Relaxed structures from a DFT study of an ordered monolayer of the alcohol C12H26O (R-OH → RO* + H*, R = dodecyl, H* on a surface anion) on bare monoclinic HfO2(-111)

They can include metastable forms, forms that only their symmetry keeps from distorting, and reference structures, such as a clean host or a free molecule. Many lattices were held, and may come from another functional. Learned potentials proposed many of the starting structures, and made any amorphous part.

A slab (24 C, 52 H, 12 Hf and 26 O atoms), relaxed in rev-vdW-DF2 with the first 12 atoms held:
114
Lattice="6.2653 3.6776 0 -5.6051 3.6776 0 0 0 42" pbc="T T F"
O -3.946 3.174 1
O 4.985 4.093 1.448
O -1.22 4.177 1.553
Hf -2.428 2.306 1.904
O 2.559 4.306 1.949
O 1.771 1.988 2.136
Hf 3.791 2.556 2.16
Hf 0.645 3.773 2.445
Hf -5.026 3.994 2.425
O 0.221 5.776 2.943
O -0.571 2.208 3.154
O -3.358 3.061 3.492
O 3.728 2.897 4.126
O 1.031 3.846 4.502
O 0.232 0.274 4.735
Hf -0.111 5.702 5.034
O -1.383 4.098 5.236
Hf -0.283 2.254 5.305
Hf -3.341 3.492 5.491
O -2.22 1.674 5.559
Hf 2.758 3.795 5.745
O 1.794 1.816 6.048
O 1.62 5.612 6.276
O 4.496 2.894 6.598
O -0.236 2.664 7.343
O -2.995 3.556 7.668
O 2.408 3.686 7.834
Hf 1.497 1.715 8.179
Hf 4.502 3.232 8.544
O -5.366 3.803 8.504
Hf 2.032 5.658 8.52
O 0.07 5.088 8.795
Hf -1.258 3.509 8.925
O -2.21 1.511 9.07
O -2.343 5.403 9.273
O 0.515 2.588 9.865
H 1.055 3.163 10.439
O 2.008 5.942 10.63
H 0.328 0.369 10.966
H -2.921 2.796 10.974
O -1.967 3.258 10.996
H -0.008 6.245 11.017
C 0.982 6.669 11.305
H 3.505 2.366 11.882
H 2.077 1.362 12.11
C -1.679 3.932 12.223
H -0.596 4.155 12.223
C -2.498 5.199 12.471
C 1.077 6.651 12.836
H -0.05 1.393 12.963
H -1.859 3.215 13.044
H -4.133 3.089 13.143
H 4.803 4.032 13.05
H 0.745 5.678 13.243
C -0.419 0.448 13.408
H 2.717 3.982 13.844
H 1.259 2.989 13.924
C 3.095 1.848 13.963
C 2.284 3.087 14.332
H -1.471 5.645 14.328
H -2.916 4.655 14.515
C -0.418 0.584 14.934
H -2.216 1.785 14.988
H -0.723 2.723 14.954
H 0.625 0.639 15.302
C -1.188 1.824 15.4
H 5.413 3.357 15.397
C 2.214 3.295 15.845
H 1.9 5.437 15.825
H 0.411 4.493 15.854
H 1.76 2.4 16.312
H 3.242 3.352 16.252
C 1.435 4.538 16.272
H -1.561 4.159 16.845
C -1.269 2.014 16.915
H -3.059 3.229 16.874
H -0.247 2.059 17.339
C -2.042 3.276 17.309
H 4.52 4.807 17.378
C 1.36 4.698 17.791
H -0.427 5.916 17.822
H 1.073 6.841 17.803
H 0.889 3.799 18.23
H 2.386 4.728 18.204
C 0.598 5.943 18.241
H 1.668 1.041 18.743
H 3.169 1.964 18.723
C -2.153 3.497 18.819
C -2.925 4.764 19.189
H -2.639 2.619 19.285
H -1.138 3.543 19.259
H -0.41 0.893 19.759
H 4.348 3.659 19.767
C 0.519 6.102 19.76
C 5.368 3.679 20.197
H 0.037 5.208 20.2
H 1.543 6.126 20.179
H 0.786 2.557 20.58
H 2.294 3.463 20.574
C -3.051 4.998 20.696
C 1.789 2.6 21.044
H -2.042 5.039 21.148
H -3.552 4.13 21.164
H -1.247 2.339 21.746
C 5.274 3.848 21.714
H 3.492 5.109 21.741
H 0.028 0.184 22.14
C -1.743 1.434 22.132
H 4.783 2.959 22.149
C 1.648 2.843 22.546
H 1.097 3.775 22.754
H 1.107 2.018 23.036
H 2.634 2.925 23.031
H -1.803 1.528 23.228

A slab (24 C, 52 H, 12 Hf and 26 O atoms), relaxed in rev-vdW-DF2 with the first 12 atoms held:
114
Lattice="6.2653 3.6776 0 -5.6051 3.6776 0 0 0 42" pbc="T T F"
O -3.946 3.174 1
O 4.985 4.093 1.448
O -1.22 4.177 1.553
Hf -2.428 2.306 1.904
O 2.559 4.306 1.949
O 1.771 1.988 2.136
Hf 3.791 2.556 2.16
Hf 0.645 3.773 2.445
Hf -5.026 3.994 2.425
O 0.221 5.776 2.943
O -0.571 2.208 3.154
O -3.358 3.061 3.492
O 3.729 2.9 4.127
O 1.032 3.846 4.5
O 0.233 0.274 4.735
Hf -0.111 5.701 5.034
O -1.386 4.1 5.232
Hf -0.283 2.255 5.301
Hf -3.344 3.491 5.492
O -2.219 1.676 5.563
Hf 2.757 3.796 5.748
O 1.794 1.815 6.051
O 1.619 5.61 6.278
O 4.5 2.9 6.598
O -0.221 2.69 7.33
O -3.009 3.555 7.668
O 2.413 3.681 7.839
Hf 1.497 1.718 8.187
Hf 4.5 3.225 8.545
O -5.363 3.804 8.545
Hf 2.035 5.65 8.536
O 0.072 5.094 8.776
Hf -1.256 3.517 8.905
O -2.2 1.512 9.067
O -2.338 5.387 9.278
O 0.504 2.633 9.843
H 0.28 2.078 10.613
O 2.057 5.959 10.64
H 0.245 0.28 11.013
H -2.862 2.785 10.992
O -1.892 3.21 11.016
H 0.041 6.088 11.081
C 1.002 6.581 11.349
H 3.525 2.331 11.884
H 2.129 1.299 12.129
C -1.605 3.906 12.234
H -0.527 4.148 12.214
C -2.447 5.158 12.482
C 1.143 6.589 12.878
H 0.028 1.333 13.023
H -1.764 3.193 13.066
H 4.873 3.977 13.094
H -4.061 3.038 13.155
H 0.828 5.619 13.304
C -0.349 0.385 13.457
H 1.315 2.955 13.938
H 2.774 3.941 13.864
C -2.457 5.485 13.974
C 2.339 3.046 14.349
H -1.417 5.605 14.335
H -2.859 4.613 14.527
C -0.355 0.522 14.981
H -2.149 1.729 15.021
H -0.652 2.662 14.993
H 0.686 0.572 15.355
C -1.124 1.766 15.439
H 5.469 3.297 15.442
C 2.269 3.246 15.862
H 0.469 4.449 15.876
H 1.962 5.388 15.853
H 1.813 2.35 16.325
H 3.297 3.298 16.271
C 1.494 4.489 16.296
H -2.999 3.178 16.9
H -1.499 4.105 16.875
C -1.212 1.959 16.952
C -1.983 3.224 17.339
H -0.192 2.003 17.381
H 4.572 4.755 17.415
C 1.417 4.644 17.815
H -0.368 5.865 17.847
H 1.134 6.787 17.832
H 2.443 4.67 18.23
H 0.944 3.744 18.25
C 0.657 5.889 18.267
H 3.226 1.915 18.747
C -2.1 3.447 18.847
H -3.882 4.672 18.764
C -2.871 4.717 19.213
H -2.589 2.571 19.313
H -1.087 3.493 19.291
H -0.35 0.837 19.787
H 4.406 3.604 19.793
C 0.576 6.046 19.787
C 5.426 3.623 20.224
H 0.093 5.152 20.226
H 1.599 6.068 20.208
H 0.838 2.512 20.6
H 2.347 3.417 20.595
C -3.001 4.952 20.72
C 1.84 2.554 21.065
H -3.503 4.085 21.187
H -1.993 4.992 21.174
C 5.33 3.792 21.741
H -1.19 2.283 21.772
H 3.548 5.054 21.764
H 0.083 0.128 22.17
C -1.687 1.379 22.158
H 4.837 2.903 22.175
C 1.697 2.799 22.567
H 1.146 3.731 22.773
H 1.154 1.975 23.057
H 2.682 2.88 23.053
H -1.75 1.473 23.253

A slab (24 C, 52 H, 12 Hf and 26 O atoms), relaxed in rev-vdW-DF2 with the first 12 atoms held:
114
Lattice="6.2653 3.6776 0 -5.6051 3.6776 0 0 0 42" pbc="T T F"
O -3.946 3.174 1
O 4.985 4.093 1.448
O -1.22 4.177 1.553
Hf -2.428 2.306 1.904
O 2.559 4.306 1.949
O 1.771 1.988 2.136
Hf 3.791 2.556 2.16
Hf 0.645 3.773 2.445
Hf -5.026 3.994 2.425
O 0.221 5.776 2.943
O -0.571 2.208 3.154
O -3.358 3.061 3.492
O 3.726 2.89 4.127
O 1.031 3.843 4.502
O 0.233 0.275 4.734
Hf -0.11 5.702 5.034
O -1.382 4.101 5.244
Hf -0.284 2.255 5.311
Hf -3.342 3.495 5.49
O -2.224 1.676 5.554
Hf 2.763 3.789 5.743
O 1.786 1.813 6.058
O 1.621 5.609 6.269
O 4.516 2.919 6.598
O -0.244 2.655 7.35
O -3.013 3.563 7.669
O 2.413 3.671 7.827
Hf 1.478 1.703 8.199
Hf 2.025 5.622 8.492
Hf 4.508 3.227 8.552
O -5.345 3.775 8.623
O 0.044 5.072 8.727
Hf -1.284 3.504 8.937
O -2.164 1.536 9.025
O -2.353 5.418 9.286
O 0.469 2.581 9.886
H 1.077 3.18 10.362
O 2.054 5.369 10.549
H -2.98 2.595 10.942
O -2.268 3.335 11.049
H 4.977 3.05 11.194
H 0.284 4.582 11.307
H -5.32 3.838 11.363
C 1.045 5.354 11.535
C 0.333 6.688 11.752
H 1.537 1.499 12.079
H 3.073 2.368 12.142
C -2.343 3.883 12.389
H 1.517 5.051 12.49
C 2.511 1.532 12.595
H -1.306 3.985 12.756
H -2.826 3.112 13.013
H 3.96 4.495 13.119
H -0.752 1.644 13.228
C 0.059 6.855 13.237
C 4.948 4.456 13.618
H -0.511 5.984 13.611
H 1.03 6.814 13.771
H 0.608 3.123 13.971
C 2.299 1.766 14.108
H 2.167 3.931 14.123
C 1.583 3.071 14.492
H -3.88 4.593 14.521
H -2.328 5.413 14.627
H -3.168 2.214 15.126
C 4.792 4.559 15.13
H -1.608 3.03 15.218
H 4.238 3.676 15.502
H -0.471 0.816 15.599
C -2.165 2.152 15.592
H -0.342 4.582 15.906
C 1.361 3.236 16.004
H 1.212 5.403 16.007
H 0.783 2.374 16.389
C 0.648 4.538 16.401
H 2.339 3.189 16.522
C -2.308 2.25 17.104
H -4.009 3.578 17.057
H -2.454 4.403 17.146
C -3.011 3.531 17.537
H 3.403 5.049 17.483
H -1.306 2.195 17.573
H -1.251 6.036 17.848
C 0.461 4.703 17.916
H 0.3 6.868 17.93
H -0.099 3.837 18.314
C -0.254 5.997 18.328
H 1.452 4.666 18.41
H 0.724 1.299 18.985
C -3.168 3.661 19.047
H 2.272 2.138 19.057
H -3.718 2.785 19.438
C 1.724 1.266 19.462
H -2.169 3.622 19.523
H 3.464 3.787 19.816
C -0.417 6.149 19.845
H -1.258 0.955 19.876
H -0.964 5.275 20.244
C 4.47 3.754 20.277
H 0.581 6.116 20.323
H -0.17 2.729 20.921
C 1.569 1.42 20.973
H 1.376 3.59 20.98
C 0.841 2.706 21.359
H -4.575 4.222 21.376
H -3.037 5.074 21.444
C 4.333 3.893 21.797
H 2.585 5.208 21.818
H -2.13 2.392 21.894
H 3.802 3.011 22.196
C 3.605 5.166 22.234
H 5.338 3.869 22.256
H 0.737 2.814 22.45
H 3.518 5.222 23.33

A slab (12 C, 26 H, 12 Hf and 25 O atoms), relaxed in rev-vdW-DF2 with the first 12 atoms held:
75
Lattice="6.2653 3.6776 0 -5.6051 3.6776 0 0 0 42" pbc="T T F"
O -3.946 3.174 1
O 4.985 4.093 1.448
O -1.22 4.177 1.553
Hf -2.428 2.306 1.904
O 2.559 4.306 1.949
O 1.771 1.988 2.136
Hf 3.791 2.556 2.16
Hf 0.645 3.773 2.445
Hf -5.026 3.994 2.425
O 0.221 5.776 2.943
O -0.571 2.208 3.154
O -3.358 3.061 3.492
O 3.719 2.879 4.135
O 1.025 3.83 4.5
O 0.238 0.271 4.725
Hf -0.118 5.698 5.048
Hf -0.278 2.235 5.274
O -1.378 4.103 5.295
O -2.227 1.68 5.529
Hf -3.351 3.487 5.496
Hf 2.759 3.791 5.76
O 1.79 1.81 6.09
O 1.625 5.596 6.257
O 4.53 2.985 6.606
O -0.255 2.565 7.317
O -3.073 3.539 7.668
O 2.425 3.65 7.865
Hf 1.471 1.691 8.259
O -0.01 5.073 8.491
Hf 4.49 3.205 8.579
Hf 1.993 5.61 8.568
Hf -1.256 3.47 8.785
O -5.364 3.78 8.763
O -2.196 1.569 9.121
O -2.343 5.336 9.349
O 0.421 2.727 9.863
H 0.94 3.51 10.236
O 1.71 5.045 10.484
H 0.44 0.3 11.447
H -2.816 3.324 11.441
H 3.467 4.539 11.487
C 2.503 5.063 11.664
C -3.483 2.797 12.158
H -0.191 2.614 12.424
C -4.728 3.653 12.408
H 1.958 4.505 12.448
H 2.068 1.732 12.833
H 0.765 6.717 12.913
H -2.899 2.71 13.092
C 1.198 1.2 13.268
C 0.038 2.182 13.416
H -0.787 4.83 13.371
H -0.872 1.634 13.727
H 1.327 3.728 14.212
H 4.021 3.368 14.331
H -4.081 4.536 14.272
C 0.328 3.302 14.418
C -0.707 4.425 14.401
H -1.705 4.012 14.637
H 0.584 6.012 15.116
H 3.24 5.59 15.235
H 0.396 2.876 15.438
C 4.136 2.978 15.363
C -0.398 5.567 15.369
H 3.16 2.528 15.625
H -0.86 0.912 16.059
C 4.425 4.141 16.312
C 3.342 5.22 16.274
H -0.292 5.164 16.395
H 2.369 4.762 16.525
H -1.691 3.201 16.979
H -3.441 3.485 17.135
C -2.653 2.718 17.212
H 4.524 3.756 17.345
H -2.611 2.385 18.262

A slab (12 C, 26 H, 12 Hf and 25 O atoms), relaxed in rev-vdW-DF2 with the first 12 atoms held:
75
Lattice="6.2653 3.6776 0 -5.6051 3.6776 0 0 0 42" pbc="T T F"
O -3.946 3.174 1
O 4.985 4.093 1.448
O -1.22 4.177 1.553
Hf -2.428 2.306 1.904
O 2.559 4.306 1.949
O 1.771 1.988 2.136
Hf 3.791 2.556 2.16
Hf 0.645 3.773 2.445
Hf -5.026 3.994 2.425
O 0.221 5.776 2.943
O -0.571 2.208 3.154
O -3.358 3.061 3.492
O 3.719 2.88 4.134
O 1.025 3.83 4.499
O 0.238 0.272 4.724
Hf -0.118 5.698 5.046
Hf -0.279 2.235 5.274
O -1.378 4.102 5.293
O -2.226 1.679 5.53
Hf -3.351 3.486 5.497
Hf 2.757 3.793 5.76
O 1.789 1.809 6.091
O 1.623 5.597 6.257
O 4.531 2.981 6.603
O -0.252 2.571 7.318
O -3.072 3.536 7.672
O 2.422 3.654 7.862
Hf 1.473 1.691 8.258
O 0 5.07 8.511
Hf 4.498 3.209 8.571
Hf 1.994 5.607 8.58
Hf -1.253 3.468 8.786
O -5.359 3.779 8.76
O -2.188 1.561 9.108
O -2.338 5.349 9.326
O 0.417 2.717 9.875
H 0.941 3.477 10.28
O 1.727 5.047 10.52
H -3.102 3.481 10.822
H 3.561 4.7 11.451
C 2.609 5.243 11.62
C -3.359 3.049 11.814
H -1.658 5.219 11.817
H -4.281 3.582 12.109
H -1.309 2.811 12.464
H 2.146 4.822 12.535
C -2.217 3.363 12.778
H 5.396 3.392 12.808
C -1.909 4.862 12.835
H 2.78 1.736 13.124
H 0.14 4.675 13.49
H -2.464 2.992 13.791
C 5.127 3.047 13.826
C -0.774 5.224 13.788
H 0.548 1.612 13.871
H 4.203 3.594 14.098
H 1.561 6.554 14.524
H -1.02 4.872 14.809
C 0.637 7.095 14.803
C 0.268 1.239 14.876
H 1.931 3.458 14.945
H -0.657 1.78 15.151
H -3.312 4.709 15.608
H 0.371 6.727 15.814
C 1.372 1.584 15.876
C 1.686 3.078 15.957
H 3.399 5.292 15.978
H 0.78 3.63 16.274
H 3.736 2.838 16.582
H 1.081 1.218 16.879
C 2.841 3.399 16.907
C 3.166 4.891 16.978
H 2.313 5.467 17.372
H 4.034 5.089 17.627
H 2.596 3.023 17.917

A slab (12 C, 26 H, 12 Hf and 25 O atoms), relaxed in rev-vdW-DF2 with the first 12 atoms held:
75
Lattice="6.2653 3.6776 0 -5.6051 3.6776 0 0 0 42" pbc="T T F"
O -3.946 3.174 1
O 4.985 4.093 1.448
O -1.22 4.177 1.553
Hf -2.428 2.306 1.904
O 2.559 4.306 1.949
O 1.771 1.988 2.136
Hf 3.791 2.556 2.16
Hf 0.645 3.773 2.445
Hf -5.026 3.994 2.425
O 0.221 5.776 2.943
O -0.571 2.208 3.154
O -3.358 3.061 3.492
O 3.738 2.92 4.138
O 1.044 3.857 4.51
O 0.232 0.274 4.743
Hf -0.137 5.714 5.071
O -1.405 4.108 5.154
Hf -0.277 2.271 5.268
Hf -3.336 3.527 5.465
O -2.212 1.693 5.604
Hf 2.828 3.751 5.793
O 1.756 1.849 6.055
O 1.632 5.588 6.284
O 4.481 2.828 6.684
O -0.223 2.824 7.285
O -3.036 3.632 7.569
O 2.419 3.693 7.932
Hf 1.469 1.756 8.201
Hf 1.947 5.71 8.321
O 0.196 0.168 8.424
Hf -1.295 3.546 8.803
Hf 4.463 3.287 8.895
O 0.104 5.129 8.936
O -2.432 1.768 9.193
O -2.407 5.296 9.329
O 0.229 2.482 9.868
H -0.132 1.711 10.37
H -4.268 3.185 10.719
O 4.965 3.499 10.803
H 0.098 5.342 11.46
H -1.918 2.983 11.688
C -4.687 3.226 11.749
C 0.129 6.42 11.721
H 0.935 0.623 12.017
H 2.56 5.067 12.357
H 0.447 2.892 12.708
C -2.348 3.04 12.709
C 2.506 6.125 12.676
H -0.31 6.522 12.734
H -2.402 4.117 12.962
H -1.356 1.254 13.403
C -1.409 2.324 13.679
C 0.002 2.913 13.723
H 2.084 6.123 13.7
H 2.799 2.729 13.77
H -0.054 3.983 14.004
H 0.974 1.109 14.423
C 0.921 2.18 14.702
H -1.847 2.354 14.697
C 2.336 2.755 14.778
H -0.493 6.312 14.896
H 2.282 3.825 15.058
H -2.297 4.629 15.479
H 0.466 2.2 15.712
C 3.232 2.017 15.774
C -0.968 6.287 15.896
H 1.843 6.144 15.99
H 4.564 3.666 16.221
H 0.014 4.467 16.524
H 2.748 2.021 16.77
C -0.061 5.519 16.858
C 1.339 6.123 16.971
H -4.969 3.484 17.339
H 1.978 5.548 17.661
H -0.534 5.487 17.857
